Relaxed structures: amorphous SiO2/HfO2 with an oxide layer of 75% Gd and 25% P

Each slab has the added oxide between SiO2 below and HfO2 above. Learned potentials melted, quenched and relaxed it. DFT then relaxed only its middle, for up to 12 steps.

A slab (Gd6Hf24O110P2Si24), relaxed in r2SCAN:
166
Lattice="10.5 0 0 0 10.5 0 0 0 30" pbc="T T F"
O 3.56 4.599 5.454
O 1.228 3.155 5.657
O 6.222 5.467 5.709
O 5.62 2.829 5.781
O 1.014 5.761 5.807
O 0.452 0.403 6.052
Si 5.069 4.354 6.101
Si 2.032 4.522 6.106
O 8.871 6.285 6.122
O 6.392 0.08 6.165
O 6.923 8.059 6.23
O 0.21 8.219 6.312
Si 7.275 6.494 6.463
Si 0.953 1.858 6.618
Si 10.4 6.647 6.609
Si 6.131 1.59 6.733
Si 7.186 9.444 7.044
Si 10.399 9.663 6.985
O 2.431 1.623 7.228
O 8.786 9.761 7.155
O 7.603 1.926 7.292
O 10.278 2.245 7.672
O 4.848 4.446 7.708
O 2.263 4.556 7.718
O 5.017 1.381 7.886
O 8.531 4.134 8.048
O 7.056 6.276 8.055
Si 8.781 2.547 8.18
O 0.083 6.417 8.219
Si 3.51 1.493 8.42
O 0.661 9.747 8.43
O 6.623 9.384 8.58
Si 3.548 4.322 8.677
Si 7.683 5.137 8.986
O 3.064 0.186 9.229
O 3.448 2.837 9.324
O 8.568 2.035 9.694
Si 10.357 5.977 9.732
Si 1.686 9.921 9.711
O 3.648 5.435 9.815
O 6.634 4.482 10.008
O 0.669 4.586 10.023
O 8.786 5.79 9.976
Si 6.45 9.238 10.153
O 2.338 8.627 10.424
O 4.95 8.773 10.457
O 6.841 0.205 10.708
O 0.8 0.173 10.873
O 7.439 8.167 10.868
Si 7.775 1.469 11.002
O 0.247 7.03 10.952
Si 3.726 5.408 11.432
Si 3.662 8.486 11.404
O 6.72 2.507 11.631
Si 0.978 4.13 11.556
Si 6.521 4.126 11.616
O 0.802 2.568 11.798
O 3.653 6.932 11.928
Si 0.16 1.114 12.01
O 9.039 1.177 12.01
O 2.455 4.573 11.992
O 4.992 4.582 11.982
O 10.404 4.964 12.448
Si 10.264 6.577 12.431
Si 7.523 8.111 12.5
O 3.703 9.488 12.643
O 7.527 4.737 12.667
O 8.842 7.138 12.908
O 7.799 9.562 13.072
O 6.319 7.381 13.247
O 0.453 0.668 13.59
O 0.735 7.089 13.71
Gd 4.673 0.17 14.163
Gd 7.28 5.863 14.461
O 6.555 1.229 14.716
Gd 8.44 0.066 14.821
O 2.896 1.23 14.751
O 2.308 5.466 14.757
Si 1.328 1.297 14.854
O 0.935 2.924 14.885
O 5.672 4.175 14.924
O 10.295 5.165 14.937
P 1.018 6.229 14.967
O 9.031 3.062 15.416
Hf 4.197 5.224 15.507
P 10.355 3.723 15.653
O 7.615 8.622 15.722
O 5.207 6.831 15.762
O 0.67 0.617 16.195
Gd 6.923 2.754 16.239
O 0.943 6.945 16.266
O 4.657 9.828 16.277
O 7.643 5.134 16.703
Hf 6.014 8.452 16.68
O 8.041 0.823 16.897
O 0.331 4.042 17.037
O 4.036 4.638 17.315
Hf 0.768 0.628 18.192
Gd 4.26 0.338 18.319
O 2.459 1.796 18.353
O 6.054 1.919 18.369
Gd 0.654 5.877 18.383
O 6.01 7.137 18.406
O 9.322 7.217 18.403
O 6.368 9.664 18.377
Hf 7.788 5.866 18.466
O 9.687 1.907 18.573
O 2.764 6.759 18.658
Hf 7.97 0.562 18.794
O 2.054 9.669 18.788
Hf 4.498 5.683 18.931
O 9.77 9.908 18.886
O 6.349 4.696 19.309
O 9.146 4.72 19.299
O 1.096 4.166 19.849
Hf 2.677 8.216 20.018
O 4.346 9.406 20.003
Hf 2.533 2.814 20.075
Hf 5.885 2.94 20.078
Hf 9.823 3.101 20.103
O 4.068 4.136 20.085
Hf 9.388 8.322 20.068
Hf 6.127 8.458 20.089
O 7.801 2.032 20.441
O 0.757 7.388 20.44
O 7.779 9.62 20.4
O 4.31 1.661 20.521
O 7.757 7.043 20.511
O 0.861 1.646 20.576
O 4.427 6.972 20.589
O 2.561 2.936 22.189
O 6.064 2.939 22.186
O 9.555 2.942 22.19
O 2.577 8.185 22.182
O 6.071 8.189 22.182
O 9.563 8.19 22.189
O 2.566 0.41 22.378
O 6.07 0.413 22.377
O 9.568 0.412 22.381
O 2.57 5.658 22.382
O 6.07 5.66 22.384
O 9.569 5.664 22.392
Hf 0.817 1.526 22.671
Hf 4.318 1.527 22.667
Hf 7.818 1.531 22.669
Hf 0.822 6.773 22.672
Hf 4.321 6.776 22.668
Hf 7.818 6.779 22.674
Hf 2.567 4.19 23.774
Hf 6.066 4.19 23.774
Hf 9.565 4.191 23.779
Hf 2.572 9.438 23.767
Hf 6.071 9.441 23.767
Hf 9.569 9.443 23.772
O 0.811 2.894 24.145
O 4.317 2.896 24.141
O 7.811 2.898 24.147
O 0.827 8.144 24.139
O 4.325 8.147 24.14
O 7.815 8.149 24.146
O 0.819 0.085 24.197
O 4.319 0.089 24.192
O 7.821 0.092 24.195
O 0.821 5.336 24.204
O 4.316 5.339 24.2
O 7.816 5.341 24.204

A slab (Gd6Hf24O110P2Si24), relaxed in r2SCAN:
166
Lattice="10.5 0 0 0 10.5 0 0 0 30" pbc="T T F"
O 8.038 7.598 5.458
O 1.297 8.131 5.544
O 9.515 9.741 5.481
O 1.598 0.231 5.708
O 1.614 5.299 5.661
O 8.597 4.931 5.844
O 6.602 9.758 5.937
O 2.584 2.646 5.958
Si 0.568 9.525 6.041
Si 8.099 9.102 6.088
O 4.185 0.449 6.419
Si 8.619 6.443 6.422
Si 1.216 6.733 6.384
Si 2.69 1.112 6.541
O 0.085 3.268 6.456
Si 1.607 3.85 6.466
O 10.165 6.702 6.824
Si 9.147 3.828 6.919
O 7.977 2.748 7.085
Si 5.559 10.349 7.077
O 2.138 6.81 7.72
O 8.351 9.051 7.7
O 0.426 9.484 7.668
O 6.371 1.012 7.824
O 7.773 6.522 7.795
O 2.039 4.202 7.984
O 2.243 1.185 8.11
O 9.152 0.88 8.285
Si 7.746 1.691 8.281
O 5.19 9.317 8.309
O 9.245 4.48 8.428
Si 9.56 9.828 8.455
Si 2.451 5.575 8.732
O 4.417 2.903 8.978
Si 8.066 5.465 8.975
O 4.051 5.562 8.978
O 6.657 4.666 9.055
Si 3.236 1.782 9.348
Si 5.108 4.346 9.464
O 7.572 2.341 9.74
O 3.851 0.394 9.941
Si 4.785 9.568 9.908
O 1.572 5.779 10.027
O 9.649 9.42 10.016
O 8.396 6.234 10.327
O 2.398 2.493 10.543
O 4.125 8.314 10.803
O 6.081 9.974 10.818
O 9.44 1.317 11.131
O 5.238 4.31 11.075
Si 8.299 2.506 11.192
O 9.038 3.971 11.395
Si 9.43 10.229 11.396
Si 1.374 5.844 11.598
Si 8.937 5.579 11.711
O 10.385 6.343 11.938
Si 2.3 2.957 12.097
O 1.534 4.374 12.202
O 2.339 7.015 12.214
O 8.168 9.633 12.239
Si 4.018 7.599 12.319
Si 6.556 9.655 12.33
O 7.286 2.217 12.359
O 0.205 10.001 12.396
Si 4.893 4.381 12.643
O 3.711 3.285 12.826
O 4.578 6.067 12.789
O 5.853 8.225 12.829
O 1.565 1.802 12.909
O 8.039 6.014 12.927
Si 0.46 0.79 13.49
O 6.069 0.101 13.613
O 3.565 8.525 13.644
O 5.941 4.205 13.846
O 9.623 1.487 13.944
Gd 1.072 8.144 13.899
Gd 6.516 6.315 14.287
Gd 7.626 2.052 14.489
O 0.163 6.061 14.627
O 1.183 10.341 14.568
Hf 5.025 9.365 14.818
O 9.241 7.854 15.458
P 9.568 6.35 15.63
O 8.189 5.607 15.692
O 6.435 8.308 15.655
O 1.843 8.046 15.89
O 7.896 0.4 16.04
O 8.586 2.997 16.424
O 4.212 10.047 16.442
O 2.01 3.864 16.456
Gd 1.933 10.156 16.571
Hf 8.084 9.015 16.826
O 10.097 5.889 17.007
Gd 2.006 6.154 16.977
O 4.226 6.154 16.979
O 0.6 1.857 17.13
O 9.943 9.895 17.195
Hf 9.065 1.319 17.552
P 1.479 3.042 17.597
Hf 8.57 4.551 17.707
O 6.581 4.534 18.324
O 8.859 7.906 18.358
O 7.296 10.32 18.4
O 0.656 4.003 18.544
O 2.563 2.53 18.581
O 6.445 7.45 18.559
Hf 5.079 5.969 18.68
O 1.204 7.415 18.718
Gd 5.148 9.441 18.711
O 1.626 10.161 18.653
O 8.568 2.904 18.924
Hf 10.401 9.058 19.106
O 9.59 0.54 19.467
O 4.009 7.697 19.468
O 3.335 5.227 19.596
O 8.642 5.434 19.684
O 4.153 0.384 19.898
Hf 7.775 7.314 20.117
Hf 1.957 3.898 20.226
Hf 2.323 0.418 20.302
Hf 7.348 3.876 20.261
Hf 2.327 7.16 20.304
Hf 7.845 0.143 20.378
O 9.044 8.861 20.64
O 6.281 5.606 20.745
O 6.491 9.079 20.718
O 6.775 1.979 20.761
O 1.32 2.086 20.849
O 1.105 5.559 20.848
O 1.383 9.021 20.808
O 2.417 0.295 22.423
O 7.667 0.295 22.427
O 2.415 3.795 22.425
O 7.667 3.795 22.429
O 2.417 7.295 22.422
O 7.669 7.294 22.428
O 5.139 0.295 22.62
O 10.389 0.295 22.616
O 5.137 3.793 22.619
O 10.387 3.796 22.62
O 5.141 7.294 22.619
O 10.388 7.296 22.619
Hf 1.003 2.046 22.907
Hf 6.255 2.045 22.912
Hf 1.002 5.547 22.906
Hf 6.254 5.543 22.91
Hf 1.004 9.045 22.904
Hf 6.255 9.045 22.909
Hf 3.667 0.293 24.009
Hf 8.92 0.294 24.011
Hf 3.666 3.793 24.01
Hf 8.917 3.794 24.013
Hf 3.667 7.294 24.006
Hf 8.918 7.295 24.012
O 2.372 2.047 24.381
O 4.814 2.044 24.436
O 7.623 2.047 24.387
O 10.065 2.043 24.433
O 2.371 5.549 24.38
O 4.812 5.543 24.432
O 7.622 5.546 24.386
O 10.064 5.545 24.434
O 2.373 9.048 24.379
O 4.814 9.043 24.432
O 7.623 9.047 24.385
O 10.066 9.045 24.432

A slab (Gd6Hf24O110P2Si24), relaxed in r2SCAN:
166
Lattice="10.5 0 0 0 10.5 0 0 0 30" pbc="T T F"
O 6.117 7.909 5.526
O 3.55 8.438 5.465
O 8.722 7.001 5.697
O 0.806 8.001 5.659
O 2.307 5.9 5.906
O 5.354 0.035 6.124
Si 2.321 7.546 6.087
O 6.654 5.325 6.167
Si 4.986 8.916 6.151
Si 7.18 6.887 6.257
O 6.625 2.439 6.529
Si 10.06 7.42 6.563
Si 6.469 0.862 7.049
O 7.717 10.283 6.993
O 0.992 3.598 7.1
Si 6.401 3.985 7.11
Si 1.484 5.181 7.154
O 0.138 6.085 7.324
O 9.618 8.591 7.615
O 4.889 4.062 7.679
O 7.299 7.582 7.743
O 2.421 7.739 7.702
O 4.834 8.659 7.758
Si 8.091 9.01 7.98
O 7.447 4.266 8.309
Si 1.266 2.675 8.435
O 2.571 5.163 8.38
O 0.709 1.144 8.547
O 2.777 10.134 8.544
O 2.889 2.609 8.626
Si 3.432 8.661 8.552
O 6.251 1.048 8.674
Si 3.678 4.028 8.746
O 7.787 9.503 9.468
Si 1.51 0.105 9.553
O 0.664 3.565 9.657
Si 7.609 5.006 9.739
Si 7.172 0.456 9.848
O 8.779 6.125 9.886
O 3.685 7.974 9.95
O 8.457 1.437 10.114
O 0.217 9.706 10.063
O 4.271 4.13 10.239
O 6.249 5.689 10.258
O 8 3.877 10.846
O 2.124 0.536 11.027
O 6.359 0.332 11.237
Si 8.673 2.513 11.308
Si 0.721 3.832 11.253
Si 5.129 5.059 11.252
Si 9.4 6.331 11.379
Si 3.674 7.728 11.542
Si 10.033 9.364 11.493
O 0.103 5.281 11.575
O 10.082 7.77 11.628
O 10.185 2.686 11.802
O 2.191 3.709 11.884
O 4.185 6.199 11.901
O 2.163 7.701 12.043
O 8.562 9.813 12.019
O 4.748 8.669 12.236
Si 7.385 0.282 12.5
O 8.246 6.299 12.494
O 7.876 1.88 12.611
O 5.694 4.415 12.617
Si 1.838 0.303 12.661
O 0.409 9.972 12.717
O 4.27 1.959 12.765
Si 2.943 2.821 13.04
O 1.759 1.744 13.407
O 2.658 9.862 13.64
Gd 1.146 7.693 13.849
O 6.647 0.13 13.914
Gd 5.994 2.677 13.922
Si 7.91 6.662 14.054
O 6.401 7.243 14.237
Gd 4.665 9.373 14.192
O 3.358 3.806 14.292
O 0.635 5.408 14.34
Gd 4.718 5.784 14.417
O 7.867 5.167 14.743
O 9.081 7.607 14.706
O 3.193 7.494 14.823
O 10.289 3.141 15.286
P 0.333 4.548 15.527
O 5.098 1.329 15.729
O 7.756 2.357 15.75
O 8.927 10.488 15.669
O 5.668 4.086 15.805
Hf 6.877 0.415 16.093
O 5.934 9.174 16.231
Gd 3.549 2.856 16.332
O 2.236 9.618 16.41
Hf 7.588 4.374 16.48
O 1.574 4.476 16.506
O 9.796 5.205 16.527
O 1.402 1.529 16.634
Hf 9.541 1.655 16.58
O 4.603 6.501 16.635
O 0.942 7.303 16.618
Gd 9.454 8.426 16.749
Hf 2.923 7.676 16.854
P 1.6 0.166 17.326
Hf 5.939 7.637 17.54
O 7.325 6.029 17.635
O 0.149 10.296 17.725
O 7.891 0.728 17.841
O 8.909 3.177 18
Hf 0.701 5.733 18.043
O 7.711 8.573 18.211
O 4.182 8.466 18.335
O 3.6 3.387 18.387
O 2.533 0.332 18.509
O 2.488 6.489 18.526
O 9.786 6.872 18.753
O 0.673 4 19.44
O 5.721 0.06 19.602
O 5.869 6.939 19.57
Hf 7.995 6.91 19.645
Hf 7.628 10.394 19.632
Hf 2.604 3.432 19.955
Hf 9.232 3.393 19.97
Hf 3.927 6.945 20.001
Hf 3.843 10.363 20.008
O 8.237 5.012 20.428
O 8.348 1.648 20.452
O 3.007 1.597 20.613
O 3.152 5.187 20.618
O 3.065 8.635 20.606
O 8.1 8.665 20.6
O 4.301 3.392 22.203
O 9.55 3.389 22.202
O 4.301 6.881 22.202
O 9.55 6.886 22.201
O 4.304 10.382 22.197
O 9.556 10.383 22.201
O 1.771 3.384 22.392
O 7.021 3.386 22.396
O 1.772 6.883 22.393
O 7.022 6.884 22.398
O 1.776 10.384 22.4
O 7.027 10.383 22.39
Hf 2.888 1.636 22.682
Hf 8.139 1.636 22.678
Hf 2.891 5.135 22.684
Hf 8.14 5.135 22.684
Hf 2.891 8.633 22.68
Hf 8.142 8.633 22.683
Hf 0.302 3.385 23.787
Hf 5.553 3.384 23.789
Hf 0.304 6.884 23.787
Hf 5.553 6.882 23.79
Hf 0.303 10.383 23.789
Hf 5.556 10.382 23.782
O 1.447 1.636 24.211
O 4.256 1.637 24.153
O 6.698 1.631 24.203
O 9.504 1.638 24.154
O 1.451 5.132 24.21
O 4.257 5.141 24.163
O 6.701 5.131 24.214
O 9.508 5.141 24.16
O 1.453 8.632 24.21
O 4.26 8.635 24.152
O 6.703 8.636 24.21
O 9.51 8.636 24.159

A slab (Gd6Hf24O110P2Si24), relaxed in r2SCAN:
166
Lattice="10.5 0 0 0 10.5 0 0 0 30" pbc="T T F"
O 10.174 3.996 5.407
O 0.719 6.55 5.475
O 10.313 9.225 5.568
O 7.575 3.194 5.709
O 9.475 1.37 5.798
O 2.319 4.42 5.785
O 6.128 1.006 5.885
Si 0.816 5 6.039
Si 9.132 2.937 6.115
O 4.923 3.544 6.06
Si 0.765 8.012 6.178
O 2.261 8.677 6.239
O 4.152 6.164 6.328
Si 6.217 2.586 6.386
Si 10.264 0.127 6.452
O 5.412 8.695 6.462
O 3.888 0.28 6.638
Si 3.755 4.588 6.558
O 1.303 0.606 6.668
Si 5.433 10.312 6.779
Si 2.505 10.096 7.041
Si 4.936 7.294 7.204
O 0.504 5.069 7.637
O 9.269 3.171 7.72
O 6.242 6.45 7.651
O 0.287 7.834 7.723
O 9.679 10.195 7.915
O 6.409 2.52 8.011
O 3.454 4.271 8.122
O 8.171 8.088 8.072
O 6.099 10.469 8.262
Si 9.75 4.507 8.505
O 4.032 7.667 8.508
Si 9.619 8.668 8.473
O 8.523 5.543 8.631
Si 7.463 6.754 8.644
O 2.544 9.824 8.633
Si 6.594 1.3 9.072
Si 3.255 8.671 9.489
O 8.078 1.328 9.729
Si 3.678 4.244 9.698
O 10.308 4.349 10.002
O 9.798 8.489 10.052
O 4.544 5.506 10.22
O 6.864 6.734 10.17
O 5.594 1.44 10.34
O 4.383 9.336 10.413
O 2.248 7.868 10.469
O 3.155 3.129 10.573
Si 5.691 6.213 11.15
Si 8.646 1.377 11.277
O 9.358 0.003 11.606
O 9.671 2.537 11.628
Si 10.194 4.065 11.61
Si 9.619 8.931 11.615
Si 5.818 1.278 11.947
Si 4.623 9.011 11.972
O 5.276 7.502 12.051
Si 1.958 8.014 12.074
O 7.371 1.563 12.261
O 1.166 4.093 12.294
O 6.116 5.045 12.269
O 0.569 8.757 12.346
O 8.518 8.123 12.405
O 9.263 5.059 12.453
O 5.466 10.277 12.476
O 4.987 2.48 12.622
O 1.913 6.563 12.734
O 3.184 8.894 12.727
O 3.652 4.699 12.994
Si 5.073 4.011 13.061
Si 2.084 5.029 13.22
Gd 8.237 6.477 13.673
O 5.504 3.838 14.658
O 1.799 4.944 14.783
O 5.688 0.887 14.939
O 6.693 5.91 15.327
O 9.486 7.067 15.374
O 7.879 3.691 15.597
P 6.573 4.46 15.68
O 7.721 10.001 15.772
O 5.352 9.037 15.901
P 6.225 10.29 15.856
Gd 0.543 5.818 16.239
Gd 4.436 2.08 16.458
Gd 9.67 9.053 16.501
O 3.016 0.576 16.655
Gd 9.148 2.341 16.983
O 5.849 4.119 17
O 1.202 7.847 16.997
Gd 3.26 9.074 16.961
O 5.991 0.578 17.224
O 10.448 0.553 17.165
O 0.146 3.883 17.177
O 7.398 2.373 18.739
O 2.025 5.774 18.733
O 9.776 8.865 18.702
O 2.027 2.408 18.799
O 4.803 2.368 18.811
O 7.285 5.918 18.849
O 10.052 5.91 18.844
O 4.599 9.109 18.811
O 4.808 5.903 18.93
O 1.93 9.406 18.9
Hf 0.901 0.716 19.022
O 10.012 2.352 19.047
O 7.156 9.329 18.967
Hf 0.817 4.101 19.141
Hf 6.105 4.205 19.131
Hf 0.877 7.544 19.125
Hf 6.188 0.634 19.238
Hf 6.102 7.571 19.333
Hf 3.44 2.38 20.354
Hf 3.419 5.815 20.369
Hf 8.73 5.879 20.371
Hf 8.724 9.298 20.383
Hf 3.389 9.367 20.428
Hf 8.649 2.401 20.464
O 7.64 0.636 20.642
O 2.386 0.659 20.577
O 2.338 4.094 20.619
O 7.565 4.123 20.575
O 2.359 7.566 20.554
O 10.179 0.409 20.7
O 7.584 7.578 20.722
O 4.887 0.541 20.794
O 4.879 4.081 20.795
O 10.094 4.145 20.83
O 4.871 7.6 20.901
O 10.135 7.584 20.859
O 3.736 2.338 22.492
O 8.987 2.34 22.497
O 3.728 5.824 22.495
O 8.978 5.824 22.497
O 3.735 9.328 22.494
O 8.987 9.328 22.495
O 1.011 2.33 22.687
O 6.262 2.333 22.689
O 1.004 5.827 22.691
O 6.254 5.832 22.696
O 1.011 9.325 22.683
O 6.257 9.329 22.69
Hf 5.146 0.583 22.978
Hf 10.397 0.577 22.977
Hf 5.14 4.081 22.982
Hf 10.387 4.077 22.983
Hf 5.141 7.58 22.982
Hf 10.392 7.576 22.979
Hf 2.478 2.329 24.075
Hf 7.729 2.333 24.079
Hf 2.473 5.825 24.079
Hf 7.724 5.83 24.082
Hf 2.477 9.325 24.075
Hf 7.727 9.33 24.076
O 3.769 0.581 24.443
O 9.02 0.582 24.444
O 3.765 7.578 24.45
O 9.017 7.578 24.448
O 1.33 0.575 24.502
O 6.58 0.581 24.505
O 1.323 4.076 24.509
O 3.764 4.079 24.453
O 6.573 4.081 24.511
O 9.014 4.081 24.458
O 1.326 7.578 24.507
O 6.576 7.584 24.512

A slab (Gd6Hf24O110P2Si24), relaxed in r2SCAN:
166
Lattice="10.5 0 0 0 10.5 0 0 0 30" pbc="T T F"
O 3.506 0.895 5.426
O 6.03 0.002 5.553
O 0.724 1.404 5.576
O 8.492 1.073 5.654
O 3.828 8.836 5.865
Si 4.524 10.298 6.089
Si 2.151 1.126 6.309
Si 9.848 1.529 6.433
O 1.508 7.546 6.426
Si 7.138 0.727 6.498
O 4.62 3.964 6.538
O 7.426 4.479 6.482
O 1.972 4.996 6.635
O 9.909 5.659 6.716
O 9.697 3.078 6.84
Si 2.565 8.672 6.909
O 1.912 10.171 7.03
O 6.497 2.115 7.069
Si 6.124 3.7 7.141
Si 0.924 6.165 7.1
O 2.488 2.455 7.204
Si 3.104 3.962 7.205
Si 8.919 4.444 7.188
O 4.598 0.019 7.727
O 9.974 0.565 7.746
O 7.571 10.186 7.682
O 3.237 8.404 8.383
Si 8.942 10.105 8.564
O 6.092 4.233 8.684
O 3.309 4.565 8.67
O 0.801 6.593 8.669
O 8.658 4.427 8.806
O 9.435 8.549 8.799
Si 4.135 9.627 9.012
Si 10.213 7.374 9.507
Si 7.276 4.438 9.766
O 5.221 8.286 9.841
O 8.759 0.547 9.898
Si 3.148 4.694 10.229
O 3.858 0.029 10.301
O 6.702 5.871 10.378
O 3.872 6.098 10.517
O 7.67 3.09 10.618
O 1.579 4.534 10.658
Si 5.319 6.867 10.705
O 3.954 3.424 10.814
Si 8.75 1.859 10.971
O 9.844 7.094 10.955
O 10.262 2.506 11.095
Si 0.797 3.599 11.787
O 6.045 10.296 11.752
Si 4.432 0.016 11.927
O 8.261 1.143 12.323
O 8.356 8.983 12.251
Si 3.699 3.018 12.356
O 5.363 6.815 12.36
Si 9.597 7.943 12.456
O 4.257 1.533 12.579
O 2.061 2.935 12.613
O 10.436 4.577 12.69
O 0.542 8.529 12.685
Si 7.401 10.3 12.671
O 3.615 9.482 12.799
O 4.351 4.246 13.207
O 8.929 6.67 13.196
Si 4.614 5.885 13.543
Si 9.418 5.184 13.807
O 8.096 4.379 13.994
O 3.178 6.447 14.019
Gd 2.171 8.442 14.148
O 7.001 10.063 14.187
O 5.601 5.954 14.812
Gd 7.337 7.719 14.789
O 10.321 5.526 15.107
O 6.525 2.17 15.155
O 9.664 8.131 15.28
O 0.534 1.933 15.559
Gd 6.84 4.22 15.78
O 2.479 10.185 15.79
Gd 2.864 2.234 15.929
Si 10.364 6.888 16.012
Hf 6.894 0.595 16.111
O 8.936 0.681 16.144
O 1.506 7.262 16.108
O 4.285 8.452 16.221
O 4.734 0.459 16.378
O 7.92 6.438 16.411
P 9.835 1.859 16.455
Gd 3.23 5.66 16.513
O 7.232 9.028 16.457
O 8.889 3.105 16.594
O 4.587 3.698 16.559
P 3.75 9.812 16.566
O 1.824 3.956 16.698
O 10.093 6.857 17.665
Hf 8.124 7.903 17.853
O 10.319 1.744 17.977
O 6.772 1.656 18.07
O 3.052 1.927 18.133
O 3.369 9.744 18.12
O 6.71 4.238 18.333
O 6.268 6.91 18.304
O 3.278 7.064 18.333
Gd 1.237 8.345 18.288
O 9.798 9.404 18.436
Hf 4.9 3.139 18.58
O 10.128 4.251 18.642
Hf 8.403 3.121 18.69
Hf 1.443 3.276 18.69
O 3.233 4.459 18.654
O 6.588 9.389 18.734
Hf 4.915 8.239 18.914
O 8.376 6.851 19.73
Hf 10.068 0.263 19.872
Hf 6.732 0.432 19.91
Hf 3.073 0.586 19.911
O 4.889 1.598 19.918
Hf 6.598 5.696 19.913
Hf 10.048 5.767 19.936
O 1.23 6.878 19.929
O 8.495 1.645 19.978
O 1.35 1.693 20.011
Hf 3.045 5.875 20.026
O 1.455 9.686 20.228
O 5.022 4.315 20.335
O 1.429 4.423 20.418
O 8.296 4.382 20.388
O 4.853 6.891 20.381
O 4.675 9.625 20.412
O 8.382 9.759 20.528
O 3.118 0.31 22.041
O 6.622 0.311 22.043
O 10.123 0.312 22.038
O 3.109 5.562 22.034
O 6.614 5.561 22.03
O 10.124 5.561 22.034
O 3.121 3.034 22.234
O 6.625 3.036 22.231
O 10.124 3.035 22.236
O 3.117 8.285 22.235
O 6.619 8.285 22.226
O 10.117 8.286 22.229
Hf 8.375 4.15 22.518
Hf 1.372 4.152 22.522
Hf 4.871 4.151 22.516
Hf 1.367 9.403 22.522
Hf 4.869 9.402 22.526
Hf 8.369 9.403 22.521
Hf 3.123 1.565 23.625
Hf 6.624 1.568 23.625
Hf 10.123 1.563 23.625
Hf 3.115 6.813 23.619
Hf 6.616 6.815 23.614
Hf 10.117 6.817 23.619
O 1.37 0.272 23.997
O 4.872 0.273 23.998
O 8.376 0.272 23.995
O 4.875 2.715 24.045
O 1.368 5.523 23.996
O 4.864 5.522 23.985
O 8.368 5.524 23.985
O 1.364 7.965 24.049
O 4.869 7.962 24.047
O 8.365 7.965 24.046
O 1.374 2.714 24.052
O 8.373 2.715 24.052
